Relaxed point defects in Mg2SiO4 (Imma)

Each is one defect in a periodic cell, named by the atoms that it adds and removes. Nearby atoms may have rearranged, and its site needn't be the most stable one. Unless it was free, the lattice is the bulk crystal's, which may come from another functional.

One interstitial Ne atom (Mg32NeO64Si16), relaxed in r2SCAN with the lattice free:
113
Lattice="-5.6998 0 8.337 5.6998 0 8.337 17.0993 11.4439 0" pbc="T T T"
O 8.542 5.608 2.023
Mg 9.949 7.163 1.965
O -0.012 0.117 2.128
Mg 15.658 9.987 2.089
O 5.688 2.851 2.35
O 14.196 8.581 2.372
Si -0.012 1.38 3.184
Si 5.688 4.339 3.184
Ne 11.388 8.581 3.563
Mg 2.838 2.859 3.919
O 1.349 1.406 4.093
O 4.331 1.414 4.096
O 4.328 4.313 4.093
O 7.049 4.313 4.093
Mg 2.841 0.012 4.164
Mg 8.541 5.706 4.164
O 15.721 10.042 4.206
O 9.999 7.043 4.353
O 12.777 7.043 4.353
Mg 14.211 8.581 4.423
O 12.777 10.12 4.353
Si 17.088 10.08 5.103
Si 11.388 7.041 5.235
O 2.838 2.859 5.964
O 11.388 8.581 6.024
Mg -1.439 1.455 6.241
Mg 1.416 1.455 6.241
Mg 4.261 4.263 6.241
Mg 7.115 4.263 6.241
O 5.688 5.837 6.174
O 17.088 11.325 6.174
Mg 4.262 1.467 6.258
Mg 9.962 4.252 6.258
O 8.538 5.809 6.3
O 11.388 5.785 6.282
O 14.238 11.353 6.3
O 19.938 11.353 6.3
O -0.012 2.845 6.531
O 5.688 2.873 6.531
O 8.548 8.581 6.521
O 14.228 8.581 6.521
Si 8.554 7.08 7.337
Si 14.221 7.08 7.337
Si 14.221 10.082 7.337
Si 19.954 10.082 7.337
Mg 17.088 8.581 7.94
Mg 11.388 8.581 8.108
O 7.185 7.103 8.219
O 15.591 7.103 8.219
O 15.591 10.059 8.219
O 18.584 10.059 8.219
Mg -0.012 0 8.295
Mg 5.688 5.718 8.295
O 9.897 7.123 8.275
O 12.878 7.123 8.275
O 9.897 10.04 8.275
O 12.878 10.04 8.275
Mg 5.688 0.011 8.357
O -1.497 1.403 8.397
O 1.474 1.403 8.397
O 4.198 1.411 8.403
O 7.179 1.411 8.403
O 1.479 4.307 8.403
O 4.202 4.316 8.397
O 7.174 4.316 8.397
O 9.897 4.307 8.403
Mg 11.388 5.707 8.357
Mg -0.012 2.853 8.576
Mg 5.688 2.865 8.576
Si -2.859 1.373 9.305
Si 2.836 1.373 9.305
Si 2.841 4.345 9.305
Si 8.535 4.345 9.305
O 17.088 8.581 9.846
O 2.838 2.859 10.14
O 8.538 2.859 10.14
O 11.388 8.581 10.148
Mg 7.127 7.163 10.302
Mg 15.649 9.999 10.302
Mg 18.526 9.999 10.302
O -2.857 0.11 10.36
O 2.834 0.11 10.36
O 8.534 5.608 10.36
Mg 9.959 7.175 10.426
Mg 12.817 7.175 10.426
Mg 12.817 9.987 10.426
O -0.012 0.092 10.464
O 5.688 5.627 10.464
O 11.388 5.601 10.465
O 5.688 2.867 10.687
O 14.28 8.581 10.709
Si -0.012 1.361 11.523
Si 5.688 4.357 11.523
Mg 2.838 2.859 12.256
O 1.346 1.414 12.433
O 4.328 1.406 12.43
O 4.331 4.305 12.433
O 7.046 4.305 12.433
Mg 2.836 0.012 12.501
Mg 8.535 5.706 12.501
O 10.021 7.121 12.543
O 12.755 7.121 12.543
O 12.755 10.042 12.543
O 15.698 10.12 12.69
Mg 14.264 8.581 12.76
Si 11.388 7.082 13.44
Si 17.088 10.122 13.572
O 2.838 2.859 14.301
O 11.388 8.581 14.251
Mg 1.414 1.467 14.595
Mg 7.114 4.252 14.595
O 8.538 5.809 14.637
O 17.088 11.377 14.619
